Relaxed structures: Pd2AsTe

The outermost plane of Te on both faces of a (11-20) film of Pd2AsTe was replaced by S or Se. The film has 16 atoms in its cell. They relaxed, at the in-plane lattice that an earlier step gave it.

A (11-20) film of Pd2AsTe, about 8 Å thick, relaxed in PBEsol:
16
Lattice="5.6102 0 0 0 6.8717 0 0 0 18.951" pbc="T T F"
Te 2.805 5.641 6.253
As 0 1.457 6.659
Pd 1.378 3.474 6.977
Pd 4.233 3.474 6.977
Pd 1.337 6.796 8.235
Pd 4.274 6.796 8.235
Te 2.805 2.118 8.699
As 0 4.603 8.697
As 0 1.167 10.254
Te 2.805 5.553 10.252
Pd 1.337 3.36 10.716
Pd 4.274 3.36 10.716
Pd 1.378 0.038 11.974
Pd 4.233 0.038 11.974
As 0 4.893 12.292
Te 2.805 2.206 12.698

A (11-20) film of Pd2AsTe, about 8 Å thick, with S for the outermost Te, relaxed in PBEsol:
16
Lattice="5.6102 0 0 0 6.8717 0 0 0 19.4448" pbc="T T F"
S 2.805 5.537 6.793
As 0 1.612 6.975
Pd 1.394 3.637 7.331
Pd 4.216 3.637 7.331
Pd 1.353 6.675 8.423
Pd 4.257 6.675 8.423
Te 2.805 2.052 8.876
As 0 4.534 9.164
As 0 1.098 10.281
Te 2.805 5.488 10.569
Pd 1.353 3.239 11.022
Pd 4.257 3.239 11.022
Pd 1.394 0.201 12.114
Pd 4.216 0.201 12.114
As 0 5.048 12.469
S 2.805 2.101 12.651

A (11-20) film of Pd2AsTe, about 8 Å thick, with Se for the outermost Te, relaxed in PBEsol:
16
Lattice="5.6102 0 0 0 6.8717 0 0 0 19.4448" pbc="T T F"
Se 2.805 5.582 6.665
As 0 1.539 6.948
Pd 1.387 3.549 7.288
Pd 4.223 3.549 7.288
Pd 1.341 6.745 8.45
Pd 4.27 6.745 8.45
Te 2.805 2.082 8.926
As 0 4.568 9.06
As 0 1.132 10.385
Te 2.805 5.518 10.519
Pd 1.341 3.31 10.995
Pd 4.27 3.31 10.995
Pd 1.387 0.113 12.157
Pd 4.223 0.113 12.157
As 0 4.974 12.496
Se 2.805 2.147 12.779
